Relaxed surfaces of GaAsZnI (P63/mmc)

Miller indices refer to the conventional cell with roughly a = 4.0 Å, c = 30.1 Å. A slab's termination, or an adsorbate's site, needn't be the most stable one. Unless it was free, the lattice is the bulk crystal's, which may come from another functional.

A (0001) slab (4 As, 4 Ga, 4 I and 4 Zn atoms), relaxed in r2SCAN+rVV10:
16
Lattice="4.0096 0 0 -2.0048 3.4724 0 0 0 41.1555" pbc="T T F"
I 0 2.315 7.029
Zn 2.005 1.157 8.501
As 2.005 1.157 10.824
Ga 0 0 11.688
Ga 0 0 14.141
As 2.005 1.157 15.004
Zn 2.005 1.157 17.325
I 0 2.315 18.792
I 2.005 1.157 22.364
Zn 0 2.315 23.83
As 0 2.315 26.151
Ga 0 0 27.015
Ga 0 0 29.468
As 0 2.315 30.332
Zn 0 2.315 32.654
I 2.005 1.157 34.127

A (0001) slab (8 As, 8 Ga, 8 I and 8 Zn atoms), relaxed in r2SCAN+rVV10 with the first 16 atoms held:
32
Lattice="4.0096 0 0 -2.0048 3.4724 0 0 0 71.4252" pbc="T T F"
I 2.005 1.157 22.275
Zn 0 2.315 23.734
As 0 2.315 26.061
Ga 0 0 26.917
Ga 0 0 29.373
As 0 2.315 30.229
Zn 0 2.315 32.556
I 2.005 1.157 34.016
I 0 2.315 37.41
Zn 2.005 1.157 38.869
As 2.005 1.157 41.196
Ga 0 0 42.052
Ga 0 0 44.508
As 2.005 1.157 45.364
Zn 2.005 1.157 47.691
I 0 2.315 49.15
I 0 2.315 7.029
Zn 2.005 1.157 8.501
As 2.005 1.157 10.824
Ga 0 0 11.688
Ga 0 0 14.141
As 2.005 1.157 15.004
Zn 2.005 1.157 17.325
I 0 2.315 18.792
I 2.005 1.157 52.634
Zn 0 2.315 54.1
As 0 2.315 56.421
Ga 0 0 57.285
Ga 0 0 59.738
As 0 2.315 60.601
Zn 0 2.315 62.924
I 2.005 1.157 64.397
